Relaxed structures: Fm-3m Co(111) on Fm-3m ThP(100)

10 cells of Co(111) on 3 of ThP(100), with [1-21] along [011]; the film is strained by +0.3% and −3.5% in the plane and +1.8% along its normal. The learned potential PET-MAD placed the film on the substrate, for up to three pairs of terminations. DFT then relaxed up to 6 Å on each side of the interface, with the rest of the substrate held and the rest of the film rigid, and the same atoms of each slab alone.

The strained slab of Fm-3m Co(111) alone (Co60), relaxed in r2SCAN+rVV10:
60
Lattice="4.1397 0 0 0 12.4192 0 0 0 24" pbc="T T F"
Co 3.001 0.008 6.967
Co 0.931 1.25 6.967
Co 3.001 2.492 6.967
Co 0.931 3.734 6.967
Co 3.001 4.976 6.967
Co 0.931 6.218 6.967
Co 3.001 7.46 6.967
Co 0.931 8.702 6.967
Co 3.001 9.944 6.967
Co 0.931 11.185 6.967
Co 0.259 0.008 8.942
Co 2.329 1.25 8.942
Co 0.259 2.492 8.942
Co 2.329 3.734 8.942
Co 0.259 4.976 8.942
Co 2.329 6.218 8.942
Co 0.259 7.46 8.942
Co 2.329 8.702 8.942
Co 0.259 9.944 8.942
Co 2.329 11.185 8.942
Co 1.656 0.008 10.994
Co 3.726 1.25 10.994
Co 1.656 2.492 10.994
Co 3.726 3.734 10.994
Co 1.656 4.976 10.994
Co 3.726 6.218 10.994
Co 1.656 7.46 10.994
Co 3.726 8.702 10.994
Co 1.656 9.944 10.994
Co 3.726 11.185 10.994
Co 3.058 0.008 13.029
Co 0.989 1.25 13.029
Co 3.058 2.492 13.029
Co 0.989 3.734 13.029
Co 3.058 4.976 13.029
Co 0.989 6.218 13.029
Co 3.058 7.46 13.029
Co 0.989 8.702 13.029
Co 3.058 9.944 13.029
Co 0.989 11.185 13.029
Co 0.299 0.008 15.086
Co 2.369 1.25 15.086
Co 0.299 2.492 15.086
Co 2.369 3.734 15.086
Co 0.299 4.976 15.086
Co 2.369 6.218 15.086
Co 0.299 7.46 15.086
Co 2.369 8.702 15.086
Co 0.299 9.944 15.086
Co 2.369 11.185 15.086
Co 1.679 0.008 17.144
Co 3.748 1.25 17.144
Co 1.679 2.492 17.144
Co 3.748 3.734 17.144
Co 1.679 4.976 17.144
Co 3.748 6.218 17.144
Co 1.679 7.46 17.144
Co 3.748 8.702 17.144
Co 1.679 9.944 17.144
Co 3.748 11.185 17.144
